Relaxed point defects in TiCaCu2O4 (P2/c)

Each is one defect in a periodic cell, named by the atoms that it adds and removes. Nearby atoms may have rearranged, and its site needn't be the most stable one. Unless it was free, the lattice is the bulk crystal's, which may come from another functional.

Ti in place of one O atom (Ca8Cu16O31Ti9, charge +1, atomic moments summing to 0.8 μB), loosely relaxed in r2SCAN:
64
Lattice="4.1854 -6.6489 5.3002 4.1854 6.6489 5.3002 -3.6511 0 10.3623" pbc="T T T"
Ti 0.393 0.095 2.129
Cu 1.777 -1.935 3.827
Cu 1.567 0.78 4.197
O 3.451 0.641 4.681
O -1.03 -0.789 5.927
O 4.945 2.276 6.364
O 4.685 -4.753 6.497
Cu 0.732 -0.667 6.499
Cu 0.725 2.012 6.538
Ca 3.433 4.103 6.472
Ca 3.771 -2.448 6.639
Ti 3.717 0.809 6.59
O 2.454 2.151 7.021
O 2.198 -4.024 7.126
O 2.431 -0.671 7.225
O -1.823 0.585 8.444
O 4.164 0.576 8.537
O 4.231 4.805 8.541
O 4.127 -2.195 8.883
Cu -0.105 -2.222 9.012
Cu -0.084 0.547 9.026
Cu 5.917 0.562 8.997
Cu 5.911 -2.261 9.082
Ti 2.83 -0.838 9.213
Ca 3.107 2.466 9.235
Ca 3.009 -4.158 9.259
O 1.706 4.312 9.374
Ti 2.815 5.85 9.384
O 1.617 -2.252 9.568
O 7.594 0.616 9.728
O 1.579 0.693 9.786
O -2.678 -0.973 10.958
O 3.191 -0.647 11.157
O 3.141 -4.471 11.527
Ti 6.956 1.113 11.463
O 2.965 2.27 11.504
Cu -0.948 -0.919 11.578
Ca 1.565 4.073 11.68
Ti 1.849 -5.807 11.831
Ca 1.948 -2.509 11.83
Ti 1.779 0.803 11.764
Cu 4.812 -0.604 11.996
Cu 4.626 2.485 12.124
O 0.647 -4.436 12.242
Cu -1.378 1.996 12.234
O 0.458 2.095 12.194
O 0.647 -0.718 12.42
O 6.605 -0.469 12.517
O 2.352 0.587 13.712
O 2.329 4.37 13.853
O 2.344 -2.241 14.094
Cu 4.136 -2.145 14.258
Ti 1.115 5.725 14.31
Ti 1.052 -0.848 14.416
Cu 4.076 0.598 14.353
Ca 1.195 2.428 14.426
Ca 1.226 -4.217 14.515
O -0.178 4.35 14.575
O -0.164 -2.283 14.725
O 5.763 0.687 15.125
O 1.43 -0.681 16.348
Cu 3.086 -0.593 17.071
Cu 3.048 2.188 17.191
O 4.793 -0.641 17.694
